Relaxed crystal structures

Sr3YCu3O8 (I4mm), relaxed in r2SCAN:
{"group": "I4mm", "cell": {"a": 3.839, "c": 26.416}, "sites": [["Y", "2a", 0, 0, 0.4388], ["Sr", "2a", 0, 0, 0.3066], ["Sr", "2a", 0, 0, 0.5706], ["Sr", "2a", 0, 0, 0.7036], ["Cu", "2a", 0, 0, -0.0005], ["Cu", "2a", 0, 0, 0.8745], ["Cu", "2a", 0, 0, 0.1412], ["O", "4b", 0, 0.5, 0.9975], ["O", "4b", 0, 0.5, 0.8885], ["O", "4b", 0, 0.5, 0.1304], ["O", "2a", 0, 0, 0.7967], ["O", "2a", 0, 0, 0.2151]]}

Cu16Si11O24 (P-4), relaxed in r2SCAN:
{"group": "P-4", "cell": {"a": 4.978, "c": 28.454}, "sites": [["Si", "1a", 0, 0, 0], ["Si", "2g", 0, 0.5, 0.0641], ["Si", "2f", 0.5, 0.5, 0.1281], ["Si", "2g", 0, 0.5, 0.8079], ["Si", "2e", 0, 0, 0.2558], ["Si", "2g", 0, 0.5, 0.3194], ["O", "4h", 0.0943, 0.25, 0.032], ["O", "4h", 0.25, 0.5945, 0.0961], ["O", "4h", 0.4048, 0.2499, 0.1601], ["O", "4h", 0.2499, 0.9028, 0.224], ["O", "4h", 0.1025, 0.2517, 0.2872], ["O", "4h", 0.234, 0.613, 0.3544], ["Cu", "4h", -0.0003, 0.2428, 0.4067], ["Cu", "4h", 0.4989, 0.2487, 0.401], ["Cu", "4h", 0.254, 0.0054, 0.4669], ["Cu", "4h", 0.2522, 0.4984, 0.4684]]}

PdCu2 (I4/mmm), relaxed in PBEsol:
{"group": "I4/mmm", "cell": {"a": 2.885, "c": 8.962}, "sites": [["Pd", "2a", 0, 0, 0], ["Cu", "4e", 0, 0, 0.3244]]}

Ag2Cu2Ga6O9 (P21/m), relaxed in r2SCAN:
{"group": "P2_1/m", "cell": {"a": 50.548, "b": 3.016, "c": 5.78, "beta": 90.03}, "sites": [["Ga", "2e", 0.0806, 0.25, 0.6242], ["Ga", "2e", 0.038, 0.25, 0.1259], ["Ga", "2e", 0.097, 0.75, 0.1104], ["Ga", "2e", 0.0216, 0.75, 0.6398], ["Ga", "2e", 0.1993, 0.75, 0.3745], ["Ga", "2e", 0.1565, 0.75, 0.8759], ["Ga", "2e", 0.2154, 0.25, 0.8618], ["Ga", "2e", 0.1402, 0.25, 0.3898], ["Ga", "2e", 0.3188, 0.25, 0.1239], ["Ga", "2e", 0.2744, 0.25, 0.6242], ["Ga", "2e", 0.3328, 0.75, 0.6252], ["Ga", "2e", 0.2591, 0.75, 0.1383], ["O", "2e", 0.0983, 0.25, 0.9009], ["O", "2e", 0.0203, 0.25, 0.8492], ["O", "2e", 0.1005, 0.25, 0.3522], ["O", "2e", 0.0181, 0.25, 0.3979], ["O", "2e", 0.0586, 0.75, 0.1332], ["O", "2e", 0.06, 0.75, 0.6169], ["O", "2e", 0.2171, 0.75, 0.6512], ["O", "2e", 0.1389, 0.75, 0.5991], ["O", "2e", 0.219, 0.75, 0.1017], ["O", "2e", 0.1367, 0.75, 0.1481], ["O", "2e", 0.1771, 0.25, 0.883], ["O", "2e", 0.1786, 0.25, 0.3673], ["O", "2e", 0.3371, 0.25, 0.4049], ["O", "2e", 0.2572, 0.25, 0.3467], ["O", "2e", 0.3375, 0.25, 0.8449], ["O", "2e", 0.2554, 0.25, 0.8988], ["O", "2e", 0.295, 0.75, 0.6293], ["O", "2e", 0.2978, 0.75, 0.1212], ["Ag", "2e", 0.3886, 0.25, 0.3749], ["Ag", "2e", 0.3887, 0.25, 0.8747], ["Ag", "2e", 0.4275, 0.75, 0.1249], ["Ag", "2e", 0.4276, 0.75, 0.6248], ["Cu", "2e", 0.461, 0.25, 0.3746], ["Cu", "2e", 0.461, 0.25, 0.8752], ["Cu", "2e", 0.4867, 0.75, 0.1251], ["Cu", "2e", 0.4866, 0.75, 0.6248]]}

Cu14ZnB22O33 (Cm), relaxed in r2SCAN:
{"group": "Cm", "cell": {"a": 4.364, "b": 7.567, "c": 45.208, "beta": 92.28}, "sites": [["B", "4b", 0.814, 0.3337, 0], ["B", "4b", 0.2114, 0.3341, 0.0669], ["B", "4b", 0.867, 0.3342, 0.1336], ["B", "4b", 0.2671, 0.3342, 0.2003], ["B", "4b", 0.9223, 0.3342, 0.2669], ["B", "4b", 0.322, 0.3342, 0.3335], ["B", "4b", 0.9774, 0.3342, 0.4001], ["B", "4b", 0.3774, 0.3342, 0.4667], ["B", "4b", 1.0328, 0.3342, 0.5333], ["B", "4b", 0.4323, 0.3341, 0.6], ["B", "4b", 0.0901, 0.3337, 0.6668], ["O", "2a", 0.1932, 0, -0.0016], ["O", "2a", 0.8316, 0, 0.0668], ["O", "2a", 0.2467, 0, 0.1336], ["O", "2a", 0.8873, 0, 0.2003], ["O", "2a", 0.302, 0, 0.267], ["O", "2a", 0.9422, 0, 0.3335], ["O", "2a", 0.3572, 0, 0.4001], ["O", "2a", 0.9976, 0, 0.4667], ["O", "2a", 0.4126, 0, 0.5333], ["O", "2a", 0.0527, 0, 0.6002], ["O", "2a", 0.4711, 0, 0.6687], ["O", "4b", 0.6251, 0.1898, 0.0009], ["O", "4b", 0.4002, 0.1897, 0.067], ["O", "4b", 0.6782, 0.1898, 0.1336], ["O", "4b", 0.4559, 0.1898, 0.2003], ["O", "4b", 0.7334, 0.1898, 0.2669], ["O", "4b", 0.5108, 0.1898, 0.3335], ["O", "4b", 0.7886, 0.1898, 0.4001], ["O", "4b", 0.5662, 0.1898, 0.4667], ["O", "4b", 0.844, 0.1898, 0.5333], ["O", "4b", 0.621, 0.1897, 0.5999], ["O", "4b", 0.9003, 0.19, 0.6659], ["Zn", "2a", 0.3793, 0, 0.7417], ["Cu", "4b", 0.3812, 0.3332, 0.7452], ["Cu", "2a", 0.0668, 0, 0.7907], ["Cu", "4b", 0.0664, 0.3335, 0.7907], ["Cu", "2a", 0.7509, 0, 0.8364], ["Cu", "4b", 0.7521, 0.3337, 0.8364], ["Cu", "2a", 0.4368, 0, 0.8821], ["Cu", "4b", 0.437, 0.3334, 0.8819], ["Cu", "2a", 0.122, 0, 0.9273], ["Cu", "4b", 0.1221, 0.3333, 0.9271]]}

CuGa3O5 (P-6m2), relaxed in r2SCAN:
{"group": "P-6m2", "cell": {"a": 3.088, "c": 11.637}, "sites": [["Cu", "1a", 0, 0, 0], ["Ga", "1d", "1/3", "2/3", 0.5], ["Ga", "2i", "2/3", "1/3", 0.2413], ["O", "1f", "2/3", "1/3", 0.5], ["O", "2g", 0, 0, 0.1585], ["O", "2h", "1/3", "2/3", 0.3258]]}

Ag6GaO2 (P-3m1), no spin, relaxed in r2SCAN:
{"group": "P-3m1", "cell": {"a": 2.926, "c": 17.72}, "sites": [["Ga", "1a", 0, 0, 0], ["O", "2d", "1/3", "2/3", 0.0593], ["Ag", "2d", "2/3", "1/3", 0.1691], ["Ag", "2c", 0, 0, 0.2996], ["Ag", "2d", "1/3", "2/3", 0.4331]]}

Ag6GaO2 (P-3m1), no spin, relaxed in r2SCAN:
{"group": "P-3m1", "cell": {"a": 2.936, "c": 18.035}, "sites": [["Ga", "1a", 0, 0, 0], ["O", "2d", "1/3", "2/3", 0.0566], ["Ag", "2d", "1/3", "2/3", 0.1768], ["Ag", "2c", 0, 0, 0.3042], ["Ag", "2d", "2/3", "1/3", 0.4349]]}

Ag9Cu8Ga21O36 (P-3m1), relaxed in r2SCAN:
{"group": "P-3m1", "cell": {"a": 3.061, "c": 105.68}, "sites": [["Ga", "1a", 0, 0, 0], ["Ga", "2c", 0, 0, 0.0534], ["Ga", "2c", 0, 0, 0.1106], ["Ga", "2c", 0, 0, 0.164], ["Ga", "2c", 0, 0, 0.2212], ["Ga", "2c", 0, 0, 0.2746], ["Ga", "2c", 0, 0, 0.3318], ["Ga", "2c", 0, 0, 0.3854], ["Ga", "2d", "2/3", "1/3", 0.082], ["Ga", "2d", "2/3", "1/3", 0.1926], ["Ga", "2d", "2/3", "1/3", 0.3032], ["Cu", "2d", "1/3", "2/3", 0.0267], ["Cu", "2d", "1/3", "2/3", 0.1373], ["Cu", "2d", "1/3", "2/3", 0.2479], ["Cu", "2d", "1/3", "2/3", 0.3585], ["O", "2d", "1/3", "2/3", 0.0092], ["O", "2d", "1/3", "2/3", 0.0441], ["O", "2d", "1/3", "2/3", 0.1198], ["O", "2d", "1/3", "2/3", 0.1548], ["O", "2d", "1/3", "2/3", 0.2304], ["O", "2d", "1/3", "2/3", 0.2654], ["O", "2d", "1/3", "2/3", 0.341], ["O", "2d", "1/3", "2/3", 0.3758], ["O", "2d", "2/3", "1/3", 0.0627], ["O", "2d", "2/3", "1/3", 0.1012], ["O", "2d", "2/3", "1/3", 0.1734], ["O", "2d", "2/3", "1/3", 0.2118], ["O", "2d", "2/3", "1/3", 0.284], ["O", "2d", "2/3", "1/3", 0.3224], ["O", "2d", "2/3", "1/3", 0.3943], ["O", "2c", 0, 0, 0.082], ["O", "2c", 0, 0, 0.1926], ["O", "2c", 0, 0, 0.3032], ["Ag", "2d", "2/3", "1/3", 0.4152], ["Ag", "2c", 0, 0, 0.4361], ["Ag", "2d", "1/3", "2/3", 0.4575], ["Ag", "2d", "2/3", "1/3", 0.4787], ["Ag", "1b", 0, 0, 0.5]]}

Ag9Cu8Ga21O36 (P-3m1), relaxed in PBEsol:
{"group": "P-3m1", "cell": {"a": 3.067, "c": 105.074}, "sites": [["Ga", "1a", 0, 0, 0], ["Ga", "2c", 0, 0, 0.0535], ["Ga", "2c", 0, 0, 0.1111], ["Ga", "2c", 0, 0, 0.1646], ["Ga", "2c", 0, 0, 0.2223], ["Ga", "2c", 0, 0, 0.2758], ["Ga", "2c", 0, 0, 0.3334], ["Ga", "2c", 0, 0, 0.3871], ["Ga", "2d", "2/3", "1/3", 0.0823], ["Ga", "2d", "2/3", "1/3", 0.1935], ["Ga", "2d", "2/3", "1/3", 0.3046], ["Cu", "2d", "1/3", "2/3", 0.0268], ["Cu", "2d", "1/3", "2/3", 0.1379], ["Cu", "2d", "1/3", "2/3", 0.249], ["Cu", "2d", "1/3", "2/3", 0.3601], ["O", "2d", "1/3", "2/3", 0.0093], ["O", "2d", "1/3", "2/3", 0.0442], ["O", "2d", "1/3", "2/3", 0.1204], ["O", "2d", "1/3", "2/3", 0.1553], ["O", "2d", "1/3", "2/3", 0.2315], ["O", "2d", "1/3", "2/3", 0.2665], ["O", "2d", "1/3", "2/3", 0.3427], ["O", "2d", "1/3", "2/3", 0.3775], ["O", "2d", "2/3", "1/3", 0.063], ["O", "2d", "2/3", "1/3", 0.1017], ["O", "2d", "2/3", "1/3", 0.1741], ["O", "2d", "2/3", "1/3", 0.2128], ["O", "2d", "2/3", "1/3", 0.2852], ["O", "2d", "2/3", "1/3", 0.3239], ["O", "2d", "2/3", "1/3", 0.3961], ["O", "2c", 0, 0, 0.0823], ["O", "2c", 0, 0, 0.1934], ["O", "2c", 0, 0, 0.3045], ["Ag", "2d", "2/3", "1/3", 0.4168], ["Ag", "2c", 0, 0, 0.4374], ["Ag", "2d", "1/3", "2/3", 0.4583], ["Ag", "2d", "2/3", "1/3", 0.4792], ["Ag", "1b", 0, 0, 0.5]]}

AgCu3Ga6O9 (P21/m), relaxed in r2SCAN:
{"group": "P2_1/m", "cell": {"a": 49.137, "b": 3.021, "c": 5.779, "beta": 89.98}, "sites": [["Ga", "2e", 0.0829, 0.25, 0.6237], ["Ga", "2e", 0.0391, 0.25, 0.1257], ["Ga", "2e", 0.0997, 0.75, 0.1097], ["Ga", "2e", 0.0222, 0.75, 0.6398], ["Ga", "2e", 0.2049, 0.75, 0.3732], ["Ga", "2e", 0.1609, 0.75, 0.8749], ["Ga", "2e", 0.2215, 0.25, 0.8602], ["Ga", "2e", 0.1442, 0.25, 0.3889], ["Ga", "2e", 0.3277, 0.25, 0.1217], ["Ga", "2e", 0.2821, 0.25, 0.6224], ["Ga", "2e", 0.3421, 0.75, 0.6229], ["Ga", "2e", 0.2663, 0.75, 0.1367], ["O", "2e", 0.1011, 0.25, 0.9003], ["O", "2e", 0.0209, 0.25, 0.849], ["O", "2e", 0.1033, 0.25, 0.3515], ["O", "2e", 0.0186, 0.25, 0.3978], ["O", "2e", 0.0603, 0.75, 0.1328], ["O", "2e", 0.0617, 0.75, 0.6165], ["O", "2e", 0.2231, 0.75, 0.6498], ["O", "2e", 0.1428, 0.75, 0.5981], ["O", "2e", 0.2252, 0.75, 0.1002], ["O", "2e", 0.1406, 0.75, 0.1472], ["O", "2e", 0.1821, 0.25, 0.8818], ["O", "2e", 0.1837, 0.25, 0.3661], ["O", "2e", 0.3465, 0.25, 0.4028], ["O", "2e", 0.2645, 0.25, 0.3449], ["O", "2e", 0.347, 0.25, 0.8427], ["O", "2e", 0.2626, 0.25, 0.8971], ["O", "2e", 0.3033, 0.75, 0.6275], ["O", "2e", 0.3062, 0.75, 0.1189], ["Ag", "2e", 0.3994, 0.25, 0.3751], ["Ag", "2e", 0.3996, 0.25, 0.8756], ["Cu", "2e", 0.4329, 0.75, 0.1261], ["Cu", "2e", 0.4327, 0.75, 0.6243], ["Cu", "2e", 0.4597, 0.25, 0.3752], ["Cu", "2e", 0.4595, 0.25, 0.8751], ["Cu", "2e", 0.4865, 0.75, 0.1249], ["Cu", "2e", 0.4864, 0.75, 0.6252]]}
